Relaxed structures from a DFT study of SiMe3(NMe2) adsorbed on dried amorphous SiO2, with strained, exposed Si and 1.4 free OH per nm²

They can include metastable forms and reference structures, such as a clean host or a free molecule. Learned potentials proposed many of the starting structures, and made any amorphous part.

A slab (C5H23NO58Si30), relaxed in r2SCAN+rVV10 with the first 34 atoms held:
117
Lattice="12.0481 0 0 -0.1842 12.0409 0 0 0 31" pbc="T T F"
H 6.495 8.504 5
H 1.397 2.37 5.221
H 5.891 4.253 5.189
H 11.44 11.547 5.236
O 0.269 11.591 5.618
O 0.771 2.226 5.933
O 8.161 3.645 6.092
H 10.633 4.226 6.212
Si 6.606 3.958 6.436
Si 6.571 8.685 6.449
Si 0.771 0.764 6.654
O 7.192 10.182 6.744
H 2.94 4.14 6.884
Si 9.444 3.98 7.027
O 5.941 2.668 7.147
O 7.549 7.546 7.092
O 5.076 8.57 7.086
O 2.237 0.405 7.21
O 6.488 5.182 7.481
O 9.145 0.083 7.704
O 11.695 0.874 7.784
O 9.067 5.368 7.81
O 3.884 10.753 7.875
O 9.703 2.679 7.951
Si 7.654 6.183 7.968
Si 7.948 10.878 8
Si 3.326 0.06 8.346
Si 10.2 1.178 8.301
Si 4.285 9.267 8.312
O 8.806 9.659 8.647
O 2.967 8.441 8.835
O 6.863 11.426 9.101
O 5.329 9.28 9.562
O 2.308 11.819 9.685
Si 3.01 4.275 8.365
O 3.076 5.87 8.537
Si 5.366 2.488 8.629
O 4.484 1.14 8.658
O 4.375 3.692 9.021
O 1.786 3.605 9.216
O 6.702 2.574 9.525
O 7.37 6.42 9.543
Si 2.867 7.037 9.604
O 10.403 1.053 9.885
Si 9.162 9.505 10.241
O 1.412 6.795 10.286
O 10.652 10.04 10.535
O 9.189 3.19 10.739
O 4.101 7.119 10.667
Si 7.119 11.605 10.692
Si 7.709 2.526 10.766
O 11.817 3.105 10.841
Si 1.368 3.282 10.762
O 9.022 7.985 10.772
O 8.074 0.956 10.992
Si 10.485 2.206 11.027
Si 7.73 7.029 10.994
Si 5.045 8.425 10.952
O 8.065 10.364 11.076
Si 2.035 0.267 11.165
O 2.093 1.905 11.262
O 6.452 7.891 11.527
O 0.331 11.843 11.455
O 1.765 4.597 11.681
O 5.847 11.771 11.689
Si 1.193 6.133 11.752
Si 11.328 10.673 11.872
O 6.91 3.13 12.013
O 4.285 9.356 12.024
O 8.045 5.902 12.108
O 11.722 6.093 12.335
O 2.828 11.622 12.272
O 10.474 1.481 12.451
O 0.227 9.486 12.491
O 1.939 7.236 12.721
O 10.132 11.15 12.858
Si 3.609 10.419 13.037
Si 6.296 0.021 13.31
Si 9.444 0.506 13.397
Si 1.187 8.543 13.384
Si 7.304 2.752 13.541
O 7.713 11.698 13.536
Si 8.204 5.721 13.721
O 8.653 1.964 13.821
O 6.132 1.586 13.857
Si 11.363 6.314 13.924
O 2.445 9.53 13.869
O 4.851 11.128 13.899
O 9.766 6.067 14.103
H 0.149 0.618 14.166
O 7.585 4.253 14.184
H 6.442 6.929 14.339
O 0.062 7.757 14.352
O 7.378 6.859 14.534
H 8.555 9.61 14.48
H 11.653 11.009 14.723
O -0.024 5.161 14.869
C 11.753 0.024 14.965
N 10.309 0.41 15.127
H 0.885 5.306 15.136
H 10.162 9.185 15.079
H 10.791 2.483 15.178
C 9.182 9.568 15.368
C 10.326 1.741 15.826
H 0.23 0.223 15.898
H 7.409 0.512 16.007
H 9.317 2.064 16.053
H 8.742 8.842 16.058
Si 9.305 11.192 16.238
H 10.904 1.647 16.745
C 7.677 11.923 16.773
H 6.974 11.113 16.985
H 11.359 10.506 17.485
H 7.968 0.476 17.683
C 10.416 10.998 17.727
H 10.632 11.932 18.248
H 9.891 10.351 18.436

A slab (C5H23NO58Si30), relaxed in r2SCAN+rVV10 with the first 34 atoms held:
117
Lattice="12.0481 0 0 -0.1842 12.0409 0 0 0 31" pbc="T T F"
H 6.495 8.504 5
H 1.397 2.37 5.221
H 5.891 4.253 5.189
H 11.44 11.547 5.236
O 0.269 11.591 5.618
O 0.771 2.226 5.933
O 8.161 3.645 6.092
H 10.633 4.226 6.212
Si 6.606 3.958 6.436
Si 6.571 8.685 6.449
Si 0.771 0.764 6.654
O 7.192 10.182 6.744
H 2.94 4.14 6.884
Si 9.444 3.98 7.027
O 5.941 2.668 7.147
O 7.549 7.546 7.092
O 5.076 8.57 7.086
O 2.237 0.405 7.21
O 6.488 5.182 7.481
O 9.145 0.083 7.704
O 11.695 0.874 7.784
O 9.067 5.368 7.81
O 3.884 10.753 7.875
O 9.703 2.679 7.951
Si 7.654 6.183 7.968
Si 7.948 10.878 8
Si 3.326 0.06 8.346
Si 10.2 1.178 8.301
Si 4.285 9.267 8.312
O 8.806 9.659 8.647
O 2.967 8.441 8.835
O 6.863 11.426 9.101
O 5.329 9.28 9.562
O 2.308 11.819 9.685
Si 2.989 4.277 8.365
O 3.07 5.872 8.533
Si 5.357 2.495 8.63
O 4.488 1.138 8.656
O 4.351 3.686 9.018
O 1.757 3.619 9.22
O 7.378 6.419 9.546
O 6.676 2.614 9.553
Si 2.867 7.037 9.603
O 10.404 1.045 9.886
Si 9.159 9.514 10.244
O 1.415 6.796 10.286
O 10.644 10.06 10.54
O 9.198 3.189 10.717
O 4.103 7.118 10.664
Si 7.109 11.611 10.689
Si 7.714 2.533 10.767
Si 1.364 3.287 10.773
O 9.021 7.994 10.777
O 11.819 3.067 10.903
O 8.065 0.962 10.97
Si 10.469 2.183 11.042
Si 7.733 7.032 10.997
Si 5.044 8.424 10.951
O 8.059 10.372 11.077
Si 2.037 0.283 11.158
O 2.12 1.92 11.255
O 0.319 11.891 11.424
O 6.452 7.891 11.527
O 1.753 4.605 11.687
O 5.82 11.796 11.663
Si 1.195 6.147 11.758
Si 11.348 10.7 11.859
O 4.285 9.36 12.022
O 6.982 3.117 12.061
O 8.052 5.91 12.118
O 11.716 6.126 12.319
O 2.818 11.624 12.263
O 0.28 9.531 12.448
O 10.382 1.467 12.471
O 1.937 7.26 12.715
O 10.181 11.164 12.884
Si 3.602 10.424 13.029
Si 6.269 0.035 13.284
Si 9.397 0.443 13.442
Si 1.193 8.569 13.371
O 7.68 11.676 13.472
Si 7.361 2.737 13.592
H 0.432 1.247 13.683
Si 8.226 5.729 13.73
O 6.157 1.586 13.869
Si 11.383 6.371 13.912
O 2.451 9.546 13.876
O 4.838 11.146 13.888
O 8.686 1.928 13.976
O 9.79 6.069 14.109
O 7.642 4.252 14.209
O 0.028 7.832 14.317
H 6.465 6.929 14.388
H 0.824 11.782 14.414
C 0.72 0.774 14.622
O 7.409 6.868 14.55
O 0.15 5.326 14.852
H 9.148 10.038 14.94
H 1.61 1.283 15.004
H 11.799 4.459 14.952
H 10.896 10.277 14.976
N 9.914 0.015 15.288
H 10.427 3.082 15.35
C 9.958 10.574 15.433
Si 11.43 0.894 15.892
H 7.748 11.763 15.967
C 8.791 0.335 16.231
H 8.524 1.381 16.158
C 10.929 2.652 16.221
H 11.822 3.231 16.475
H 9.971 10.325 16.493
H 10.245 2.745 17.066
H 9.098 0.092 17.25
H 0.135 11.108 17.304
C 11.978 0.071 17.472
H 0.746 0.67 17.885
H 11.202 0.017 18.238

A slab (C5H23NO58Si30), relaxed in r2SCAN+rVV10 with the first 34 atoms held:
117
Lattice="12.0481 0 0 -0.1842 12.0409 0 0 0 31" pbc="T T F"
H 6.495 8.504 5
H 1.397 2.37 5.221
H 5.891 4.253 5.189
H 11.44 11.547 5.236
O 0.269 11.591 5.618
O 0.771 2.226 5.933
O 8.161 3.645 6.092
H 10.633 4.226 6.212
Si 6.606 3.958 6.436
Si 6.571 8.685 6.449
Si 0.771 0.764 6.654
O 7.192 10.182 6.744
H 2.94 4.14 6.884
Si 9.444 3.98 7.027
O 5.941 2.668 7.147
O 7.549 7.546 7.092
O 5.076 8.57 7.086
O 2.237 0.405 7.21
O 6.488 5.182 7.481
O 9.145 0.083 7.704
O 11.695 0.874 7.784
O 9.067 5.368 7.81
O 3.884 10.753 7.875
O 9.703 2.679 7.951
Si 7.654 6.183 7.968
Si 7.948 10.878 8
Si 3.326 0.06 8.346
Si 10.2 1.178 8.301
Si 4.285 9.267 8.312
O 8.806 9.659 8.647
O 2.967 8.441 8.835
O 6.863 11.426 9.101
O 5.329 9.28 9.562
O 2.308 11.819 9.685
Si 2.99 4.277 8.365
O 3.073 5.872 8.532
Si 5.357 2.494 8.63
O 4.488 1.137 8.656
O 4.351 3.686 9.018
O 1.757 3.619 9.22
O 7.378 6.419 9.546
O 6.675 2.613 9.553
Si 2.868 7.037 9.602
O 10.404 1.045 9.886
Si 9.158 9.514 10.244
O 1.415 6.794 10.282
O 10.643 10.059 10.541
O 9.198 3.189 10.717
O 4.103 7.118 10.664
Si 7.108 11.611 10.689
Si 7.714 2.533 10.767
Si 1.363 3.287 10.773
O 9.021 7.994 10.777
O 11.818 3.067 10.902
O 8.065 0.961 10.971
Si 10.468 2.183 11.041
Si 7.733 7.032 10.997
Si 5.044 8.424 10.951
O 8.058 10.372 11.077
Si 2.036 0.283 11.157
O 2.119 1.919 11.255
O 0.319 11.889 11.423
O 6.452 7.89 11.527
O 1.751 4.605 11.686
O 5.819 11.796 11.663
Si 1.193 6.147 11.754
Si 11.346 10.7 11.86
O 4.286 9.36 12.022
O 6.981 3.118 12.061
O 8.052 5.909 12.118
O 11.713 6.129 12.312
O 2.817 11.623 12.263
O 10.382 1.468 12.472
O 0.277 9.531 12.452
O 1.936 7.26 12.712
O 10.18 11.166 12.884
Si 3.601 10.423 13.029
Si 6.268 0.035 13.284
Si 9.397 0.444 13.442
Si 1.192 8.568 13.372
O 7.679 11.677 13.473
Si 7.36 2.738 13.592
H 0.437 1.241 13.678
Si 8.227 5.729 13.73
O 6.156 1.587 13.869
Si 11.384 6.367 13.906
O 2.45 9.544 13.875
O 4.837 11.146 13.887
O 8.685 1.93 13.974
O 9.792 6.065 14.108
O 7.641 4.252 14.209
O 0.028 7.826 14.318
H 6.474 6.948 14.372
H 0.819 11.772 14.405
O 7.413 6.87 14.55
C 0.722 0.765 14.616
O 0.159 5.317 14.835
H 11.83 4.437 14.902
H 9.135 10.043 14.943
H 1.616 1.267 14.998
H 10.884 10.273 14.974
N 9.914 0.018 15.287
H 10.43 3.08 15.357
C 9.949 10.575 15.433
Si 11.436 0.89 15.889
H 7.744 11.784 15.965
C 8.795 0.346 16.231
H 8.539 1.395 16.162
C 10.942 2.649 16.222
H 11.838 3.227 16.463
H 9.963 10.328 16.494
H 10.269 2.744 17.075
H 9.099 0.098 17.249
H 0.14 11.097 17.292
C 11.983 0.06 17.465
H 0.753 0.657 17.88
H 11.209 0.003 18.231

A slab (C5H23NO58Si30), relaxed in r2SCAN+rVV10 with the first 34 atoms held:
117
Lattice="12.0481 0 0 -0.1842 12.0409 0 0 0 31" pbc="T T F"
H 6.495 8.504 5
H 1.397 2.37 5.221
H 5.891 4.253 5.189
H 11.44 11.547 5.236
O 0.269 11.591 5.618
O 0.771 2.226 5.933
O 8.161 3.645 6.092
H 10.633 4.226 6.212
Si 6.606 3.958 6.436
Si 6.571 8.685 6.449
Si 0.771 0.764 6.654
O 7.192 10.182 6.744
H 2.94 4.14 6.884
Si 9.444 3.98 7.027
O 5.941 2.668 7.147
O 7.549 7.546 7.092
O 5.076 8.57 7.086
O 2.237 0.405 7.21
O 6.488 5.182 7.481
O 9.145 0.083 7.704
O 11.695 0.874 7.784
O 9.067 5.368 7.81
O 3.884 10.753 7.875
O 9.703 2.679 7.951
Si 7.654 6.183 7.968
Si 7.948 10.878 8
Si 3.326 0.06 8.346
Si 10.2 1.178 8.301
Si 4.285 9.267 8.312
O 8.806 9.659 8.647
O 2.967 8.441 8.835
O 6.863 11.426 9.101
O 5.329 9.28 9.562
O 2.308 11.819 9.685
Si 2.998 4.279 8.365
O 3.074 5.874 8.538
Si 5.36 2.492 8.63
O 4.487 1.138 8.657
O 4.362 3.689 9.019
O 1.769 3.619 9.219
O 6.685 2.594 9.545
O 7.379 6.42 9.546
Si 2.866 7.039 9.608
O 10.404 1.044 9.886
Si 9.169 9.51 10.238
O 1.416 6.795 10.295
O 10.662 10.05 10.507
O 9.202 3.187 10.714
O 4.103 7.122 10.668
Si 7.119 11.605 10.689
Si 7.719 2.531 10.763
Si 1.372 3.291 10.771
O 9.027 7.992 10.776
O 11.824 3.078 10.881
O 8.069 0.959 10.989
Si 10.481 2.191 11.033
Si 7.734 7.035 10.997
Si 5.044 8.428 10.954
O 8.074 10.372 11.074
Si 2.039 0.285 11.16
O 2.121 1.921 11.254
O 0.322 11.894 11.438
O 6.454 7.896 11.526
O 1.762 4.605 11.688
O 5.841 11.771 11.677
Si 1.199 6.145 11.769
Si 11.346 10.692 11.835
O 6.978 3.135 12.043
O 4.284 9.364 12.023
O 8.051 5.914 12.12
O 11.725 6.108 12.343
O 2.823 11.632 12.268
O 0.279 9.528 12.432
O 10.41 1.479 12.466
O 1.937 7.263 12.724
O 10.147 11.144 12.829
Si 3.604 10.428 13.033
Si 6.285 0.023 13.296
Si 9.417 0.458 13.411
Si 1.188 8.576 13.37
O 7.698 11.68 13.525
Si 7.344 2.743 13.573
Si 8.222 5.731 13.731
O 6.146 1.588 13.838
O 8.672 1.932 13.946
Si 11.382 6.375 13.93
O 2.445 9.554 13.873
O 4.845 11.142 13.894
O 9.786 6.064 14.116
O 7.631 4.251 14.205
O 0.016 7.847 14.311
H 6.468 6.953 14.367
H 11.941 1.217 14.484
H -0.159 11.492 14.498
O 7.404 6.865 14.556
H 9.952 10.133 14.84
O 0.144 5.358 14.902
C 11.688 0.314 15.035
H 10.325 3.226 15.05
H 11.756 4.527 15.106
N 10.196 0.191 15.158
C 9.707 10.837 15.631
H 8.648 10.753 15.863
H 0.096 0.338 16.024
H 7.307 0.614 16.097
C 10.427 3.016 16.115
H 11.476 3.017 16.42
Si 9.651 1.368 16.492
H 7.371 2.324 16.482
H 10.304 10.618 16.515
C 7.805 1.352 16.724
H 9.916 3.811 16.664
H 7.564 1.128 17.765
H 11.47 0.59 18.084
C 10.39 0.739 18.093
H 9.734 11.86 18.442
H 10.182 1.505 18.847

A slab (C5H23NO58Si30), relaxed in r2SCAN+rVV10 with the first 34 atoms held:
117
Lattice="12.0481 0 0 -0.1842 12.0409 0 0 0 31" pbc="T T F"
H 6.495 8.504 5
H 1.397 2.37 5.221
H 5.891 4.253 5.189
H 11.44 11.547 5.236
O 0.269 11.591 5.618
O 0.771 2.226 5.933
O 8.161 3.645 6.092
H 10.633 4.226 6.212
Si 6.606 3.958 6.436
Si 6.571 8.685 6.449
Si 0.771 0.764 6.654
O 7.192 10.182 6.744
H 2.94 4.14 6.884
Si 9.444 3.98 7.027
O 5.941 2.668 7.147
O 7.549 7.546 7.092
O 5.076 8.57 7.086
O 2.237 0.405 7.21
O 6.488 5.182 7.481
O 9.145 0.083 7.704
O 11.695 0.874 7.784
O 9.067 5.368 7.81
O 3.884 10.753 7.875
O 9.703 2.679 7.951
Si 7.654 6.183 7.968
Si 7.948 10.878 8
Si 3.326 0.06 8.346
Si 10.2 1.178 8.301
Si 4.285 9.267 8.312
O 8.806 9.659 8.647
O 2.967 8.441 8.835
O 6.863 11.426 9.101
O 5.329 9.28 9.562
O 2.308 11.819 9.685
Si 2.981 4.291 8.352
O 3.08 5.883 8.516
Si 5.34 2.504 8.633
O 4.485 1.14 8.651
O 4.333 3.693 9.008
O 1.742 3.636 9.193
O 6.591 2.638 9.647
O 7.398 6.396 9.556
Si 2.864 7.038 9.595
O 10.455 1.07 9.87
O 1.396 6.8 10.241
Si 9.109 9.524 10.277
O 9.164 3.241 10.544
Si 1.358 3.32 10.749
O 4.093 7.12 10.663
O 10.524 10.162 10.73
Si 7.066 11.62 10.682
Si 7.729 2.515 10.762
O 9.012 7.994 10.785
O 8.109 0.936 10.871
Si 10.45 2.291 10.922
O 11.802 3.152 10.862
Si 7.741 7.001 11.02
Si 5.05 8.415 10.953
O 7.952 10.336 11.085
Si 2.025 0.29 11.161
O 2.085 1.933 11.221
O 6.452 7.862 11.523
O 0.312 11.903 11.503
O 5.787 11.919 11.644
O 1.762 4.635 11.652
Si 1.182 6.178 11.725
O 4.316 9.387 12.009
Si 11.332 10.751 12.017
O 7.21 2.976 12.194
O 8.074 5.903 12.164
O 10.212 1.585 12.335
O 11.725 6.144 12.311
O 2.824 11.64 12.257
O 0.209 9.546 12.579
O 1.942 7.305 12.65
H 3.738 5.375 12.945
Si 3.606 10.431 13.02
O 10.248 11.323 13.146
Si 9.324 0.517 13.226
H 4.78 3.981 13.215
Si 6.255 0.076 13.277
O 7.686 11.704 13.323
Si 1.199 8.561 13.415
H 2.67 2.957 13.615
C 4.488 4.956 13.613
H 5.357 5.616 13.574
Si 7.533 2.652 13.754
Si 8.302 5.688 13.78
Si 11.448 6.287 13.94
O 2.471 9.547 13.86
O 4.848 11.169 13.866
O 6.247 1.576 13.983
O 9.83 6.16 14.113
O 8.808 1.737 14.241
O 7.856 4.171 14.276
O 0.127 7.739 14.375
H 1.253 2.438 14.537
C 2.295 2.768 14.619
O 7.3 6.634 14.643
H 7.526 7.564 14.701
O 0.026 5.082 14.772
H 0.996 4.841 14.919
H 2.879 1.947 15.059
N 2.36 3.991 15.423
Si 3.896 4.881 15.375
H 2.637 7.006 15.601
H 4.378 7.259 15.772
C 3.551 6.593 16.032
H 5.319 2.986 16.132
C 5.164 4.022 16.447
H 6.122 4.543 16.381
H 0.817 3.407 16.73
C 1.86 3.728 16.778
H 3.444 6.612 17.119
H 2.44 2.947 17.287
H 1.901 4.639 17.378
H 4.867 4.008 17.498
